Relaxed structures: Pm-3m SrTl(100) on P42/nmc ZrO2(001)

4 cells of SrTl(100) on 5 of ZrO2(001), with [001] along [120]; the film is strained by −0.3% and −0.3% in the plane and +0.3% along its normal. The learned potential PET-MAD placed the film on the substrate, for up to three pairs of terminations. DFT then relaxed up to 6 Å on each side of the interface, with the rest of the substrate held and the rest of the film rigid, and the same atoms of each slab alone.

The interface (70 O, 12 Sr, 12 Tl and 35 Zr atoms), relaxed in r2SCAN+rVV10:
129
Lattice="3.5958 7.1917 0 -7.1917 3.5958 0 0 0 43.2" pbc="T T F"
O -5.412 3.603 6.603
O -1.817 3.603 6.603
O 1.779 3.603 6.603
O -1.817 7.199 6.603
O 1.779 7.199 6.603
Zr -1.815 1.804 7.551
Zr -5.41 5.4 7.551
Zr -1.815 5.4 7.551
Zr 1.781 5.4 7.551
Zr -1.815 8.995 7.551
O -3.612 1.808 8.488
O -0.016 1.808 8.488
O -3.612 5.404 8.488
O -0.016 5.404 8.488
O -3.612 9 8.488
O -5.41 3.605 9.22
O -1.815 3.605 9.22
O 1.781 3.605 9.22
O -1.815 7.201 9.22
O 1.781 7.201 9.22
Zr -3.615 3.597 10.19
Zr -0.019 3.597 10.19
Zr -3.615 7.193 10.19
Zr -0.019 7.193 10.19
Zr 3.577 7.193 10.19
O -0.006 1.799 11.195
O -3.602 5.395 11.195
O -0.006 5.395 11.195
O -3.602 8.991 11.195
O -0.006 8.991 11.195
O -5.395 3.596 11.8
O -1.799 3.596 11.8
O 1.796 3.596 11.8
O -1.8 7.192 11.8
O 1.796 7.192 11.8
Zr -1.798 1.798 12.81
Zr -5.394 5.394 12.81
Zr -1.798 5.394 12.81
Zr 1.798 5.394 12.81
Zr -1.798 8.99 12.81
O -3.596 1.798 13.851
O 0 1.798 13.851
O -3.596 5.394 13.851
O 0 5.394 13.851
O -3.596 8.99 13.851
O -5.394 3.596 14.369
O -1.798 3.596 14.369
O 1.798 3.596 14.369
O -1.798 7.192 14.369
O 1.798 7.192 14.369
Zr 0 0 15.41
Zr -3.596 3.596 15.41
Zr 0 3.596 15.41
Zr -3.596 7.192 15.41
Zr 0 7.192 15.41
O -3.596 1.798 16.451
O 0 1.798 16.451
O -3.596 5.394 16.451
O 0 5.394 16.451
O -3.596 8.99 16.451
O -5.394 3.596 16.97
O -1.798 3.596 16.97
O 1.798 3.596 16.97
O -1.798 7.192 16.97
O 1.798 7.192 16.97
Zr -1.798 1.798 18.011
Zr -5.394 5.394 18.011
Zr -1.798 5.394 18.011
Zr 1.798 5.394 18.011
Zr -1.798 8.99 18.011
O 0.001 1.784 19.033
O -0.005 5.389 19.024
O -3.593 9.003 19.029
O -0.001 8.975 19.037
O -3.596 5.383 19.051
O -5.39 3.598 19.636
O -1.809 3.591 19.609
O -5.395 7.186 19.586
O -1.809 7.178 19.591
O 1.796 7.183 19.603
Zr 0.003 0.005 20.633
Zr -3.585 3.621 20.641
Zr 0.006 3.612 20.612
Zr -3.6 7.139 20.613
Zr -0.002 7.182 20.602
O -0.067 1.822 21.611
O 0.038 5.397 21.584
O -3.616 8.951 21.608
O -0.079 8.991 21.635
O -3.685 5.38 21.655
O 1.735 3.565 22.236
O -1.821 7.123 22.23
O 1.759 7.221 22.249
O -1.851 3.65 22.293
O -5.553 3.594 22.359
Zr 1.798 5.384 23.118
Zr -1.95 1.86 23.163
Zr -5.575 5.397 23.24
Zr -1.871 8.883 23.21
Zr -1.866 5.45 23.377
O 0.103 5.381 24.199
O -0.199 1.758 24.264
O -3.659 2.031 24.263
O -3.81 5.369 24.309
O -3.688 8.886 24.253
Sr -4.242 3.57 26.178
Sr -3.263 7.304 26.165
Sr -0.787 1.82 26.606
Sr 0.424 5.627 26.55
Tl -2.028 4.582 28.42
Tl -5.501 6.383 28.436
Tl -0.268 8.27 28.445
Tl -3.653 9.896 28.363
Sr -1.093 1.898 30.511
Sr -4.697 3.724 30.497
Sr 0.756 5.47 30.486
Sr -2.84 7.254 30.499
Tl -1.969 4.586 32.592
Tl -5.564 6.384 32.592
Tl -0.171 8.182 32.592
Tl -3.766 9.98 32.592
Sr -1.068 1.887 34.553
Sr -4.664 3.685 34.553
Sr 0.73 5.483 34.553
Sr -2.866 7.281 34.553
Tl -1.961 4.581 36.52
Tl -5.556 6.379 36.52
Tl -0.163 8.177 36.52
Tl -3.758 9.975 36.52

The strained slab of Pm-3m SrTl(100) alone (12 Sr and 12 Tl atoms), relaxed in r2SCAN+rVV10:
24
Lattice="3.5958 7.1917 0 -7.1917 3.5958 0 0 0 23.04" pbc="T T F"
Sr -1.065 1.805 6.388
Sr -4.66 3.603 6.387
Sr 0.733 5.4 6.386
Sr -2.862 7.199 6.387
Tl -1.963 4.502 8.253
Tl -5.559 6.3 8.252
Tl -0.166 8.097 8.253
Tl -3.762 9.895 8.252
Sr -1.065 1.805 10.471
Sr -4.661 3.602 10.47
Sr 0.733 5.401 10.471
Sr -2.863 7.198 10.471
Tl -1.965 4.502 12.6
Tl -5.56 6.3 12.6
Tl -0.167 8.098 12.6
Tl -3.762 9.896 12.6
Sr -1.064 1.803 14.561
Sr -4.66 3.601 14.561
Sr 0.734 5.399 14.561
Sr -2.862 7.197 14.561
Tl -1.957 4.497 16.528
Tl -5.552 6.295 16.528
Tl -0.159 8.092 16.528
Tl -3.754 9.89 16.528
